Cubic CrMn2Pt from first principles

CrMn2Pt was modelled from CrMn2Ni (Fm-3m; itself a constructed crystal) by replacing Ni by Pt.

We optimised the atoms and lattice with plane-wave r2SCAN in VASP, keeping the symmetry. We then ran the hybrid HSE06 (VASP) on the result.

Computing times, on virtual CPUs of a shared Intel Xeon server
Method | k-points | One run
r2SCAN (VASP) | 12×12×12 | not given
r2SCAN (GPAW) | 12×12×12 | 4.3 min on 8 CPUs
MS-B86bl (VASP) | 12×12×12 | not given
HSE06 (VASP) | 10×10×10 | not given
PBEsol+DMFT (w2dynamics) | 16×16×16 | not given
One run is the wall time to compute the 4-atom cell from scratch, at fixed geometry with those k-points, plus any analysis of its bands, orbitals and charges, which differs between methods. HSE06 (VASP) takes its exact exchange from every second k-point along each axis. DMFT's k-points and times are for primitive cells, which can have fewer atoms, and one run covers its bands and all the iterations of its loop.

A machine-learned potential finds that this structure, once disturbed, distorts and gains at least 54 meV per atom. r2SCAN tends to overstate a metal's moments. The formation energy's elemental references include antiferromagnetic fcc Mn. HSE06 tends to make a metal's bands too wide and its moments too large, so a GGA is often nearer to measurement. Bulk CrMn2Pt was computed with parallel spins. At its relaxed geometry under PBEsol, one antiparallel start ends about 60 meV per magnetic atom higher, and no other order was tried. That test may not hold for r2SCAN, which finds much larger moments.

data_CrMn2Pt
_symmetry_space_group_name_H-M 'Fm-3m'
_symmetry_Int_Tables_number 225
_cell_length_a 6.26
_cell_length_b 6.26
_cell_length_c 6.26
_cell_angle_alpha 90
_cell_angle_beta 90
_cell_angle_gamma 90
loop_
_atom_site_label
_atom_site_fract_x
_atom_site_fract_y
_atom_site_fract_z
Cr1 0 0 0
Mn1 0.25 0.25 0.25
Pt1 0 0 0.5

Method | Formation energy (eV/atom) | Spin moment per atom (μB) | Volume per atom (Å³) | Bulk modulus (GPa)
r2SCAN | −0.128 | 3.05 | 15.34 | 137
HSE06 | n/a | 3.22 | n/a | n/a

It has no band gap in r2SCAN, and the states at the Fermi level are mainly Cr d and Mn d. It has none in HSE06 either. In GPAW, r2SCAN gives a formation energy of −0.086 eV/atom. The machine-learned potential PET-OMat-S disagrees on the volume per atom, giving 14.07 Å³. RPA@PBEsol in the program VASP has no result, as its orbitals don't keep the cell's spin state. Dynamical mean-field theory (PBEsol+DMFT in w2dynamics; U = 4.5 eV and J = 0.7 eV on Cr d; U = 6 eV and J = 0.76 eV on Mn d) describes the paramagnet at 600 K. Such results depend on U and J. The paramagnet is a metal whose carriers scatter off the localised d electrons of Cr, so no mass enhancement is given. It has unscreened d moments of up to 4.3 μB.

At 0 K, PBEsol in the program VASP finds no imaginary vibration at the zone centre, though the machine-learned potential PET-OMat-S finds a vibration that is very soft or unstable.